Relaxed structures from a DFT study of these cases:
- solid Ta(iPr-famd)(NMe2)3(N3); molecular crystal, 4 formula units per primitive cell
- gaseous Ta(iPr-famd)(NMe2)3(N3); 4 formula units per primitive cell

They can include metastable forms, forms that only their symmetry keeps from distorting, and reference structures, such as a clean host or a free molecule. Many lattices were held, and may come from another functional.

The crystal (TaC13H33N8), relaxed in rev-vdW-DF2 with the lattice free:
{"group": "P2_12_12_1", "cell": {"a": 6.998, "b": 16.593, "c": 16.751}, "sites": [["C", "4a", 0.0118, 0.5671, 0.7985], ["C", "4a", 0.0198, 0.9023, 0.8158], ["C", "4a", 0.0607, 0.9219, 0.3738], ["C", "4a", 0.0694, 0.8414, 0.156], ["C", "4a", 0.0706, 0.6985, 0.1415], ["C", "4a", 0.073, 0.5948, 0.3477], ["C", "4a", 0.1326, 0.2587, 0.1444], ["C", "4a", 0.1341, 0.6135, 0.9236], ["C", "4a", 0.1368, 0.8417, 0.9356], ["C", "4a", 0.1416, 0.1118, 0.1599], ["C", "4a", 0.1499, 0.4065, 0.1465], ["C", "4a", 0.2216, 0.5809, 0.5734], ["C", "4a", 0.2467, 0.0933, 0.0817], ["H", "4a", 0.0033, 0.3429, 0.5334], ["H", "4a", 0.0051, 0.1094, 0.545], ["H", "4a", 0.0093, 0.3929, 0.748], ["H", "4a", 0.0142, 0.1427, 0.3555], ["H", "4a", 0.0166, 0.0829, 0.7641], ["H", "4a", 0.0183, 0.3954, 0.3337], ["H", "4a", 0.065, 0.2562, 0.085], ["H", "4a", 0.07, 0.5908, 0.5883], ["H", "4a", 0.0789, 0.9836, 0.3974], ["H", "4a", 0.0963, 0.5313, 0.3644], ["H", "4a", 0.0982, 0.8968, 0.5878], ["H", "4a", 0.1003, 0.5118, 0.8004], ["H", "4a", 0.1107, 0.9566, 0.8229], ["H", "4a", 0.1123, 0.8794, 0.4194], ["H", "4a", 0.1177, 0.4154, 0.6539], ["H", "4a", 0.1262, 0.0522, 0.6725], ["H", "4a", 0.137, 0.7031, 0.0815], ["H", "4a", 0.1383, 0.633, 0.3941], ["H", "4a", 0.1441, 0.8475, 0.0979], ["H", "4a", 0.1468, 0.6066, 0.2909], ["H", "4a", 0.151, 0.9152, 0.3203], ["H", "4a", 0.1807, 0.838, 0.2027], ["H", "4a", 0.1883, 0.6949, 0.1854], ["H", "4a", 0.1922, 0.4503, 0.193], ["H", "4a", 0.1943, 0.1325, 0.0333], ["H", "4a", 0.1984, 0.0718, 0.207], ["H", "4a", 0.2064, 0.5545, 0.9309], ["H", "4a", 0.2096, 0.8996, 0.9497], ["H", "4a", 0.2212, 0.6598, 0.9532], ["H", "4a", 0.2225, 0.0301, 0.0637], ["H", "4a", 0.2226, 0.7924, 0.9608], ["H", "4a", 0.2374, 0.5191, 0.55], ["H", "4a", 0.2395, 0.3764, 0.0256], ["N", "4a", 0.0482, 0.2688, 0.3423], ["N", "4a", 0.0586, 0.2393, 0.7859], ["N", "4a", 0.0893, 0.244, 0.8564], ["N", "4a", 0.1067, 0.633, 0.8396], ["N", "4a", 0.1114, 0.8318, 0.85], ["N", "4a", 0.1224, 0.2487, 0.9244], ["N", "4a", 0.1782, 0.1941, 0.1874], ["N", "4a", 0.1789, 0.3268, 0.1819], ["Ta", "4a", 0.1972, 0.7351, 0.787]]}

A free molecule (13 C, 33 H, 8 N and 1 Ta atoms), relaxed in rev-vdW-DF2:
55
pbc="F F F"
H 2.857 1.414 -2.994
H 4.075 0.55 -2.017
H 3.039 1.793 -1.256
H 1.749 -0.654 -3.67
H 3.038 -1.54 -2.808
H 1.33 -1.869 -2.418
H 2.87 1.77 2.785
H 3.044 1.933 1.013
H 4.084 0.793 1.917
H 1.341 -1.559 2.623
H 1.765 -0.199 3.715
H 3.05 -1.184 2.962
H 0.765 3.581 -1.44
H -0.86 2.846 -1.395
H 0.473 1.995 -2.229
H 0.77 3.731 0.986
H 0.482 2.254 1.965
H -0.855 2.995 1.039
H -2.541 1.268 -2.477
H -3.612 -0.085 -2.02
H -3.101 0.104 -3.71
H -0.955 -2.775 -2.489
H -2.193 -2.308 -3.69
H -2.63 -2.504 -1.97
H -2.531 1.563 2.313
H -3.084 0.559 3.683
H -3.603 0.165 2.031
H -0.944 -2.449 2.815
H -2.621 -2.243 2.274
H -2.176 -1.837 3.954
H -0.749 -0.358 -3.117
H -0.735 0.027 3.14
H -2.774 -0.756 0.053
N -0.489 -3.969 0.246
N 0.258 -3.081 0.189
N 1.042 -2.167 0.131
N 2.073 -0.044 -1.659
N 2.081 0.159 1.643
N 0.568 1.931 -0.12
N -0.974 -0.452 -1.076
N -0.97 -0.316 1.127
C 3.055 0.979 -1.993
C 2.039 -1.077 -2.686
C 3.063 1.216 1.844
C 2.051 -0.739 2.789
C 0.225 2.617 -1.358
C 0.23 2.763 1.025
C -2.768 0.208 -2.666
C -1.844 -2.151 -2.657
C -2.757 0.535 2.632
C -1.832 -1.808 2.909
C -1.537 -0.669 -2.408
C -1.526 -0.368 2.478
C -1.693 -0.536 0.037
Ta 0.938 -0.054 0.001

A free molecule (13 C, 33 H, 8 N and 1 Ta atoms), relaxed in rev-vdW-DF2:
55
pbc="F F F"
H -2.88 0.497 -1.116
H -2.558 1.403 -2.624
H -3.269 2.241 -1.221
H -1.488 3.866 -1.278
H 0.216 3.337 -1.101
H -0.653 3.046 -2.632
H 1.323 2.245 3.134
H -0.363 2.057 2.582
H 0.539 3.563 2.224
H 3.142 2.132 1.577
H 2.409 3.516 0.728
H 2.808 2.026 -0.185
H -2.573 1.13 2.756
H -3.496 0.561 1.345
H -2.384 1.958 1.182
H -0.854 -1.911 1.799
H -2.619 -1.647 1.656
H -1.746 -1.058 3.094
H -1.295 -0.296 -3.396
H -1.338 -1.792 -4.367
H 0.222 -1.149 -3.787
H -2.527 -3.036 -1.018
H -2.895 -3.014 -2.766
H -3.032 -1.52 -1.807
H 3.63 -1.784 -0.196
H 4.344 -1.78 1.443
H 3.61 -0.294 0.779
H 1.064 -1.563 3.301
H 2.037 -0.145 2.834
H 2.84 -1.601 3.485
H -0.442 -3.075 -2.397
H 2.108 -2.892 1.456
H 0.876 -3.085 -0.579
N 2.788 -0.893 -2.767
N 2.169 -0.132 -2.146
N 1.523 0.656 -1.503
N -1.212 1.78 -1.02
N 1.1 1.886 1.051
N -1.421 0.07 1.328
N -0.353 -1.43 -1.121
N 1.063 -1.301 0.596
C -2.539 1.46 -1.517
C -0.759 3.069 -1.529
C 0.617 2.461 2.308
C 2.434 2.409 0.77
C -2.519 0.98 1.659
C -1.663 -1.201 1.998
C -0.836 -1.288 -3.527
C -2.445 -2.441 -1.94
C 3.519 -1.39 0.825
C 2.015 -1.246 2.848
C -0.979 -2.114 -2.246
C 2.163 -1.784 1.424
C 0.552 -2.042 -0.387
Ta 0.029 0.558 -0.007
